Relaxed surfaces of Ga4Co2Ni5Sb4 (R-3m)

Miller indices refer to the conventional cell with roughly a = 4.0 Å, c = 49.4 Å. A slab's termination, or an adsorbate's site, needn't be the most stable one. Unless it was free, the lattice is the bulk crystal's, which may come from another functional.

A (0 1 -1 11) slab (6 Co, 12 Ga, 15 Ni and 12 Sb atoms), relaxed in r2SCAN+rVV10:
45
Lattice="3.9676 0 0 1.9838 20.7267 0 0 0 22.7987" pbc="T T F"
Ga 1.984 9.005 8.074
Sb 3.968 14.964 8.177
Sb 1.984 17.877 8.176
Sb 3.968 0.346 8.334
Ga 1.984 6.321 8.277
Co 3.968 7.609 8.251
Ga 3.968 12.03 8.591
Ni 1.984 13.396 8.616
Ni 3.968 19.521 8.719
Sb 1.984 3.408 8.96
Ni 3.968 5.1 8.985
Co 1.984 11.03 9.428
Ni 3.968 17.173 9.609
Ga 3.968 9.507 9.675
Ni 1.984 0.945 10.018
Ni 1.984 15.438 10.011
Co 1.984 5.456 10.638
Ga 3.968 7.008 10.552
Sb 1.984 13.056 11.127
Sb 3.968 19.287 11.14
Ni 3.968 11.359 11.233
Ga 3.968 4.343 11.268
Ni 1.984 17.514 11.399
Ga 1.984 9.958 11.531
Ni 1.984 2.942 11.566
Sb 3.968 1.245 11.672
Sb 3.968 15.741 11.659
Ga 1.984 7.293 12.247
Co 3.968 8.845 12.161
Ni 3.968 13.356 12.781
Ni 1.984 19.589 12.787
Ga 1.984 4.794 13.124
Ni 3.968 17.855 13.19
Co 3.968 3.271 13.371
Ni 1.984 9.201 13.813
Sb 3.968 10.893 13.839
Ni 3.968 15.506 14.08
Ni 3.968 0.905 14.182
Ga 1.984 2.271 14.207
Co 1.984 6.692 14.548
Ga 3.968 7.98 14.521
Sb 1.984 13.955 14.464
Sb 1.984 17.15 14.623
Sb 3.968 20.064 14.622
Ga 3.968 5.296 14.725

A (0 1 -1 11) slab with C added as an adsorbate (1 C, 12 Co, 24 Ga, 30 Ni and 24 Sb atoms), relaxed in r2SCAN+rVV10 with the first 58 atoms held:
91
Lattice="7.9353 0 0 1.9838 20.7267 0 0 0 22.7987" pbc="T T F"
Ga 1.984 9.005 6.824
Ga 5.951 9.005 6.824
Sb 3.968 14.964 6.927
Sb 7.935 14.964 6.927
Sb 1.984 17.877 6.926
Sb 5.951 17.877 6.926
Ga 1.984 6.321 7.027
Ga 5.951 6.321 7.027
Co 3.968 7.609 7.001
Co 7.935 7.609 7.001
Sb 3.968 0.346 7.084
Sb 7.935 0.346 7.084
Ga 3.968 12.03 7.341
Ga 7.935 12.03 7.341
Ni 1.984 13.396 7.366
Ni 5.951 13.396 7.366
Ni 3.968 19.521 7.469
Ni 7.935 19.521 7.469
Sb 1.984 3.408 7.71
Sb 5.951 3.408 7.71
Ni 3.968 5.1 7.735
Ni 7.935 5.1 7.735
Co 1.984 11.03 8.178
Co 5.951 11.03 8.178
Ga 3.968 9.507 8.425
Ga 7.935 9.507 8.425
Ni 3.968 17.173 8.359
Ni 7.935 17.173 8.359
Ni 1.984 0.945 8.768
Ni 5.951 0.945 8.768
Ni 1.984 15.438 8.761
Ni 5.951 15.438 8.761
Ga 3.968 7.008 9.302
Ga 7.935 7.008 9.302
Co 1.984 5.456 9.388
Co 5.951 5.456 9.388
Sb 1.984 13.056 9.877
Sb 5.951 13.056 9.877
Sb 3.968 19.287 9.89
Sb 7.935 19.287 9.89
Ga 3.968 4.343 10.018
Ga 7.935 4.343 10.018
Ni 3.968 11.359 9.983
Ni 7.935 11.359 9.983
Ni 1.984 17.514 10.149
Ni 5.951 17.514 10.149
Ni 1.984 2.942 10.316
Ni 5.951 2.942 10.316
Ga 1.984 9.958 10.281
Ga 5.951 9.958 10.281
Sb 3.968 1.245 10.422
Sb 7.935 1.245 10.422
Sb 3.968 15.741 10.409
Sb 7.935 15.741 10.409
Co 3.968 8.845 10.911
Co 7.935 8.845 10.911
Ga 1.984 7.293 10.997
Ga 5.951 7.293 10.997
Ni 3.968 13.394 11.507
Ni 7.935 13.358 11.532
Ni 1.985 19.574 11.535
Ni 5.951 19.556 11.525
Ga 2.009 4.818 11.869
Ga 5.927 4.817 11.869
Ni 3.959 17.847 11.938
Ni 7.943 17.851 11.938
Co 3.968 3.166 12.089
Co 7.936 3.321 12.151
Ni 1.938 9.213 12.546
Ni 5.995 9.212 12.546
Sb 7.934 10.908 12.587
Sb 3.967 10.993 12.569
Ni 3.967 15.511 12.837
Ni 7.935 15.511 12.83
Ni 3.969 0.84 12.927
Ni 7.935 0.892 12.924
Ga 1.967 2.243 12.913
Ga 5.969 2.244 12.914
Ga 7.932 7.885 13.214
Sb 1.98 13.964 13.232
Sb 5.956 13.966 13.231
Ga 7.936 5.343 13.442
Co 2.224 6.716 13.397
Co 5.701 6.715 13.396
Ga 3.966 8.459 13.404
Sb 1.982 17.146 13.388
Sb 5.952 17.149 13.367
Sb 3.961 20.04 13.376
Sb 7.944 20.039 13.378
Ga 3.966 4.755 13.637
C 3.962 6.624 13.956

A (0 1 -1 11) slab with C added as an adsorbate (1 C, 12 Co, 24 Ga, 30 Ni and 24 Sb atoms), relaxed in r2SCAN+rVV10 with the first 58 atoms held:
91
Lattice="7.9353 0 0 1.9838 20.7267 0 0 0 22.7987" pbc="T T F"
Ga 1.984 9.005 6.824
Ga 5.951 9.005 6.824
Sb 3.968 14.964 6.927
Sb 7.935 14.964 6.927
Sb 1.984 17.877 6.926
Sb 5.951 17.877 6.926
Ga 1.984 6.321 7.027
Ga 5.951 6.321 7.027
Co 3.968 7.609 7.001
Co 7.935 7.609 7.001
Sb 3.968 0.346 7.084
Sb 7.935 0.346 7.084
Ga 3.968 12.03 7.341
Ga 7.935 12.03 7.341
Ni 1.984 13.396 7.366
Ni 5.951 13.396 7.366
Ni 3.968 19.521 7.469
Ni 7.935 19.521 7.469
Sb 1.984 3.408 7.71
Sb 5.951 3.408 7.71
Ni 3.968 5.1 7.735
Ni 7.935 5.1 7.735
Co 1.984 11.03 8.178
Co 5.951 11.03 8.178
Ga 3.968 9.507 8.425
Ga 7.935 9.507 8.425
Ni 3.968 17.173 8.359
Ni 7.935 17.173 8.359
Ni 1.984 0.945 8.768
Ni 5.951 0.945 8.768
Ni 1.984 15.438 8.761
Ni 5.951 15.438 8.761
Ga 3.968 7.008 9.302
Ga 7.935 7.008 9.302
Co 1.984 5.456 9.388
Co 5.951 5.456 9.388
Sb 1.984 13.056 9.877
Sb 5.951 13.056 9.877
Sb 3.968 19.287 9.89
Sb 7.935 19.287 9.89
Ga 3.968 4.343 10.018
Ga 7.935 4.343 10.018
Ni 3.968 11.359 9.983
Ni 7.935 11.359 9.983
Ni 1.984 17.514 10.149
Ni 5.951 17.514 10.149
Ni 1.984 2.942 10.316
Ni 5.951 2.942 10.316
Ga 1.984 9.958 10.281
Ga 5.951 9.958 10.281
Sb 3.968 1.245 10.422
Sb 7.935 1.245 10.422
Sb 3.968 15.741 10.409
Sb 7.935 15.741 10.409
Co 3.968 8.845 10.911
Co 7.935 8.845 10.911
Ga 1.984 7.293 10.997
Ga 5.951 7.293 10.997
Ni 3.98 13.372 11.518
Ni 7.923 13.372 11.518
Ni 1.985 19.578 11.532
Ni 5.951 19.578 11.532
Ga 1.984 4.795 11.846
Ga 5.952 4.801 11.817
Ni 3.964 17.856 11.94
Ni 7.938 17.856 11.94
Co 3.959 3.257 12.126
Co 7.944 3.257 12.125
Ni 5.952 9.176 12.584
Ni 1.984 9.359 12.572
Sb 4.032 10.934 12.57
Sb 7.871 10.934 12.57
Ni 3.964 15.512 12.832
Ni 7.94 15.512 12.832
Ni 3.973 0.887 12.928
Ni 7.931 0.887 12.928
Ga 5.952 2.273 12.943
Ga 1.984 2.251 12.956
Ga 3.975 7.875 13.232
Ga 7.93 7.873 13.231
Sb 1.984 13.949 13.204
Sb 5.952 13.964 13.231
Co 5.952 6.654 13.291
Sb 1.983 17.148 13.378
Sb 5.951 17.153 13.369
Sb 3.967 20.055 13.382
Sb 7.937 20.055 13.376
Ga 4.105 5.164 13.567
Ga 7.799 5.163 13.568
Co 1.984 6.226 13.715
C 1.985 7.943 13.704

A (0 1 -1 11) slab (12 Co, 24 Ga, 30 Ni and 24 Sb atoms), relaxed in r2SCAN+rVV10 with the first 58 atoms held:
90
Lattice="7.9353 0 0 1.9838 20.7267 0 0 0 22.7987" pbc="T T F"
Ga 1.984 9.005 6.824
Ga 5.951 9.005 6.824
Sb 3.968 14.964 6.927
Sb 7.935 14.964 6.927
Sb 1.984 17.877 6.926
Sb 5.951 17.877 6.926
Ga 1.984 6.321 7.027
Ga 5.951 6.321 7.027
Co 3.968 7.609 7.001
Co 7.935 7.609 7.001
Sb 3.968 0.346 7.084
Sb 7.935 0.346 7.084
Ga 3.968 12.03 7.341
Ga 7.935 12.03 7.341
Ni 1.984 13.396 7.366
Ni 5.951 13.396 7.366
Ni 3.968 19.521 7.469
Ni 7.935 19.521 7.469
Sb 1.984 3.408 7.71
Sb 5.951 3.408 7.71
Ni 3.968 5.1 7.735
Ni 7.935 5.1 7.735
Co 1.984 11.03 8.178
Co 5.951 11.03 8.178
Ga 3.968 9.507 8.425
Ga 7.935 9.507 8.425
Ni 3.968 17.173 8.359
Ni 7.935 17.173 8.359
Ni 1.984 0.945 8.768
Ni 5.951 0.945 8.768
Ni 1.984 15.438 8.761
Ni 5.951 15.438 8.761
Ga 3.968 7.008 9.302
Ga 7.935 7.008 9.302
Co 1.984 5.456 9.388
Co 5.951 5.456 9.388
Sb 1.984 13.056 9.877
Sb 5.951 13.056 9.877
Sb 3.968 19.287 9.89
Sb 7.935 19.287 9.89
Ga 3.968 4.343 10.018
Ga 7.935 4.343 10.018
Ni 3.968 11.359 9.983
Ni 7.935 11.359 9.983
Ni 1.984 17.514 10.149
Ni 5.951 17.514 10.149
Ni 1.984 2.942 10.316
Ni 5.951 2.942 10.316
Ga 1.984 9.958 10.281
Ga 5.951 9.958 10.281
Sb 3.968 1.245 10.422
Sb 7.935 1.245 10.422
Sb 3.968 15.741 10.409
Sb 7.935 15.741 10.409
Co 3.968 8.845 10.911
Co 7.935 8.845 10.911
Ga 1.984 7.293 10.997
Ga 5.951 7.293 10.997
Ni 3.967 13.357 11.53
Ni 7.935 13.358 11.53
Ni 1.984 19.586 11.536
Ni 5.952 19.585 11.538
Ga 1.984 4.792 11.877
Ga 5.952 4.792 11.877
Ni 3.965 17.856 11.94
Ni 7.937 17.855 11.94
Co 3.967 3.272 12.126
Co 7.936 3.272 12.126
Ni 1.984 9.204 12.566
Ni 5.95 9.203 12.566
Sb 3.967 10.901 12.586
Sb 7.934 10.902 12.588
Ni 3.966 15.507 12.831
Ni 7.936 15.507 12.831
Ni 3.969 0.901 12.931
Ni 7.935 0.901 12.929
Ga 1.984 2.267 12.955
Ga 5.952 2.269 12.955
Sb 1.984 13.949 13.223
Sb 5.951 13.952 13.224
Co 1.977 6.7 13.292
Co 5.957 6.701 13.292
Ga 3.967 7.982 13.272
Ga 7.935 7.998 13.282
Sb 1.983 17.147 13.372
Sb 5.951 17.148 13.368
Sb 3.967 20.062 13.376
Sb 7.937 20.061 13.377
Ga 3.968 5.301 13.472
Ga 7.935 5.298 13.475

A (0 1 -1 11) slab (12 Co, 24 Ga, 30 Ni and 24 Sb atoms), relaxed in HSE06+D4 with the first 58 atoms held:
90
Lattice="7.9353 0 0 1.9838 20.7267 0 0 0 22.7987" pbc="T T F"
Ga 1.984 9.005 6.824
Ga 5.951 9.005 6.824
Sb 3.968 14.964 6.927
Sb 7.935 14.964 6.927
Sb 1.984 17.877 6.926
Sb 5.951 17.877 6.926
Ga 1.984 6.321 7.027
Ga 5.951 6.321 7.027
Co 3.968 7.609 7.001
Co 7.935 7.609 7.001
Sb 3.968 0.346 7.084
Sb 7.935 0.346 7.084
Ga 3.968 12.03 7.341
Ga 7.935 12.03 7.341
Ni 1.984 13.396 7.366
Ni 5.951 13.396 7.366
Ni 3.968 19.521 7.469
Ni 7.935 19.521 7.469
Sb 1.984 3.408 7.71
Sb 5.951 3.408 7.71
Ni 3.968 5.1 7.735
Ni 7.935 5.1 7.735
Co 1.984 11.03 8.178
Co 5.951 11.03 8.178
Ga 3.968 9.507 8.425
Ga 7.935 9.507 8.425
Ni 3.968 17.173 8.359
Ni 7.935 17.173 8.359
Ni 1.984 0.945 8.768
Ni 5.951 0.945 8.768
Ni 1.984 15.438 8.761
Ni 5.951 15.438 8.761
Ga 3.968 7.008 9.302
Ga 7.935 7.008 9.302
Co 1.984 5.456 9.388
Co 5.951 5.456 9.388
Sb 1.984 13.056 9.877
Sb 5.951 13.056 9.877
Sb 3.968 19.287 9.89
Sb 7.935 19.287 9.89
Ga 3.968 4.343 10.018
Ga 7.935 4.343 10.018
Ni 3.968 11.359 9.983
Ni 7.935 11.359 9.983
Ni 1.984 17.514 10.149
Ni 5.951 17.514 10.149
Ni 1.984 2.942 10.316
Ni 5.951 2.942 10.316
Ga 1.984 9.958 10.281
Ga 5.951 9.958 10.281
Sb 3.968 1.245 10.422
Sb 7.935 1.245 10.422
Sb 3.968 15.741 10.409
Sb 7.935 15.741 10.409
Co 3.968 8.845 10.911
Co 7.935 8.845 10.911
Ga 1.984 7.293 10.997
Ga 5.951 7.293 10.997
Ni 3.969 13.378 11.463
Ni 7.937 13.378 11.463
Ni 1.984 19.629 11.471
Ni 5.952 19.629 11.471
Ga 1.984 4.802 11.803
Ga 5.951 4.802 11.803
Ni 3.963 17.845 11.894
Ni 7.931 17.845 11.894
Co 3.967 3.283 12.099
Co 7.934 3.283 12.099
Sb 3.967 10.926 12.528
Sb 7.934 10.926 12.528
Ni 1.988 9.274 12.587
Ni 5.956 9.274 12.587
Ni 3.964 15.502 12.828
Ni 7.932 15.502 12.828
Ni 3.965 0.906 12.937
Ni 7.932 0.906 12.937
Ga 1.983 2.291 12.925
Ga 5.951 2.291 12.925
Ga 3.972 7.858 13.056
Ga 7.94 7.858 13.056
Sb 1.983 13.926 13.086
Sb 5.95 13.926 13.086
Sb 1.978 17.165 13.236
Sb 5.946 17.165 13.236
Co 1.986 6.626 13.31
Co 5.954 6.626 13.31
Sb 3.966 20.068 13.269
Sb 7.933 20.068 13.269
Ga 3.968 5.228 13.452
Ga 7.936 5.228 13.452

A (0 1 -1 11) slab with C added as an adsorbate (1 C, 12 Co, 24 Ga, 30 Ni and 24 Sb atoms), relaxed in HSE06+D4 with the first 58 atoms held:
91
Lattice="7.9353 0 0 1.9838 20.7267 0 0 0 22.7987" pbc="T T F"
Ga 1.984 9.005 6.824
Ga 5.951 9.005 6.824
Sb 3.968 14.964 6.927
Sb 7.935 14.964 6.927
Sb 1.984 17.877 6.926
Sb 5.951 17.877 6.926
Ga 1.984 6.321 7.027
Ga 5.951 6.321 7.027
Co 3.968 7.609 7.001
Co 7.935 7.609 7.001
Sb 3.968 0.346 7.084
Sb 7.935 0.346 7.084
Ga 3.968 12.03 7.341
Ga 7.935 12.03 7.341
Ni 1.984 13.396 7.366
Ni 5.951 13.396 7.366
Ni 3.968 19.521 7.469
Ni 7.935 19.521 7.469
Sb 1.984 3.408 7.71
Sb 5.951 3.408 7.71
Ni 3.968 5.1 7.735
Ni 7.935 5.1 7.735
Co 1.984 11.03 8.178
Co 5.951 11.03 8.178
Ga 3.968 9.507 8.425
Ga 7.935 9.507 8.425
Ni 3.968 17.173 8.359
Ni 7.935 17.173 8.359
Ni 1.984 0.945 8.768
Ni 5.951 0.945 8.768
Ni 1.984 15.438 8.761
Ni 5.951 15.438 8.761
Ga 3.968 7.008 9.302
Ga 7.935 7.008 9.302
Co 1.984 5.456 9.388
Co 5.951 5.456 9.388
Sb 1.984 13.056 9.877
Sb 5.951 13.056 9.877
Sb 3.968 19.287 9.89
Sb 7.935 19.287 9.89
Ga 3.968 4.343 10.018
Ga 7.935 4.343 10.018
Ni 3.968 11.359 9.983
Ni 7.935 11.359 9.983
Ni 1.984 17.514 10.149
Ni 5.951 17.514 10.149
Ni 1.984 2.942 10.316
Ni 5.951 2.942 10.316
Ga 1.984 9.958 10.281
Ga 5.951 9.958 10.281
Sb 3.968 1.245 10.422
Sb 7.935 1.245 10.422
Sb 3.968 15.741 10.409
Sb 7.935 15.741 10.409
Co 3.968 8.845 10.911
Co 7.935 8.845 10.911
Ga 1.984 7.293 10.997
Ga 5.951 7.293 10.997
Ni 3.97 13.399 11.443
Ni 7.936 13.378 11.46
Ni 1.983 19.614 11.463
Ni 5.951 19.604 11.455
Ga 2.01 4.825 11.816
Ga 5.922 4.824 11.814
Ni 3.956 17.831 11.894
Ni 7.939 17.836 11.889
Co 3.969 3.171 12.05
Co 7.936 3.334 12.118
Sb 7.936 10.931 12.519
Sb 3.964 10.988 12.534
Ni 1.929 9.27 12.558
Ni 6.01 9.274 12.555
Ni 3.968 15.499 12.83
Ni 7.935 15.499 12.825
Ni 3.968 0.846 12.937
Ni 7.935 0.89 12.919
Ga 1.963 2.264 12.87
Ga 5.973 2.264 12.874
Ga 7.936 7.805 13.055
Sb 1.981 13.941 13.09
Sb 5.955 13.943 13.094
Ga 3.976 8.357 13.213
Sb 5.949 17.156 13.237
Sb 1.975 17.152 13.255
Sb 7.942 20.048 13.261
Sb 3.962 20.052 13.253
Ga 7.932 5.278 13.424
Co 2.245 6.672 13.398
Co 5.705 6.66 13.409
Ga 3.968 4.716 13.613
C 3.973 6.587 13.942

A (0 1 -1 11) slab with C added as an adsorbate (1 C, 12 Co, 24 Ga, 30 Ni and 24 Sb atoms), relaxed in HSE06+D4 with the first 58 atoms held:
91
Lattice="7.9353 0 0 1.9838 20.7267 0 0 0 22.7987" pbc="T T F"
Ga 1.984 9.005 6.824
Ga 5.951 9.005 6.824
Sb 3.968 14.964 6.927
Sb 7.935 14.964 6.927
Sb 1.984 17.877 6.926
Sb 5.951 17.877 6.926
Ga 1.984 6.321 7.027
Ga 5.951 6.321 7.027
Co 3.968 7.609 7.001
Co 7.935 7.609 7.001
Sb 3.968 0.346 7.084
Sb 7.935 0.346 7.084
Ga 3.968 12.03 7.341
Ga 7.935 12.03 7.341
Ni 1.984 13.396 7.366
Ni 5.951 13.396 7.366
Ni 3.968 19.521 7.469
Ni 7.935 19.521 7.469
Sb 1.984 3.408 7.71
Sb 5.951 3.408 7.71
Ni 3.968 5.1 7.735
Ni 7.935 5.1 7.735
Co 1.984 11.03 8.178
Co 5.951 11.03 8.178
Ga 3.968 9.507 8.425
Ga 7.935 9.507 8.425
Ni 3.968 17.173 8.359
Ni 7.935 17.173 8.359
Ni 1.984 0.945 8.768
Ni 5.951 0.945 8.768
Ni 1.984 15.438 8.761
Ni 5.951 15.438 8.761
Ga 3.968 7.008 9.302
Ga 7.935 7.008 9.302
Co 1.984 5.456 9.388
Co 5.951 5.456 9.388
Sb 1.984 13.056 9.877
Sb 5.951 13.056 9.877
Sb 3.968 19.287 9.89
Sb 7.935 19.287 9.89
Ga 3.968 4.343 10.018
Ga 7.935 4.343 10.018
Ni 3.968 11.359 9.983
Ni 7.935 11.359 9.983
Ni 1.984 17.514 10.149
Ni 5.951 17.514 10.149
Ni 1.984 2.942 10.316
Ni 5.951 2.942 10.316
Ga 1.984 9.958 10.281
Ga 5.951 9.958 10.281
Sb 3.968 1.245 10.422
Sb 7.935 1.245 10.422
Sb 3.968 15.741 10.409
Sb 7.935 15.741 10.409
Co 3.968 8.845 10.911
Co 7.935 8.845 10.911
Ga 1.984 7.293 10.997
Ga 5.951 7.293 10.997
Ni 7.923 13.392 11.45
Ni 3.983 13.393 11.451
Ni 1.985 19.62 11.467
Ni 5.952 19.623 11.462
Ga 1.981 4.807 11.792
Ga 5.951 4.814 11.765
Ni 3.959 17.841 11.895
Ni 7.931 17.844 11.894
Co 3.956 3.268 12.098
Co 7.948 3.277 12.101
Sb 4.03 10.94 12.52
Sb 7.863 10.941 12.523
Ni 5.95 9.229 12.589
Ni 1.983 9.402 12.586
Ni 3.956 15.502 12.828
Ni 7.942 15.502 12.829
Ni 3.972 0.891 12.929
Ni 7.931 0.893 12.926
Ga 1.983 2.282 12.923
Ga 5.955 2.306 12.909
Sb 1.983 13.926 13.067
Sb 5.953 13.948 13.097
Ga 3.968 7.873 13.17
Ga 7.934 7.873 13.168
Sb 5.945 17.157 13.239
Co 5.951 6.664 13.258
Sb 1.975 17.157 13.253
Sb 3.969 20.067 13.259
Sb 7.937 20.071 13.259
Ga 4.109 5.167 13.502
Ga 7.789 5.17 13.504
C 1.981 7.92 13.633
Co 1.984 6.224 13.668
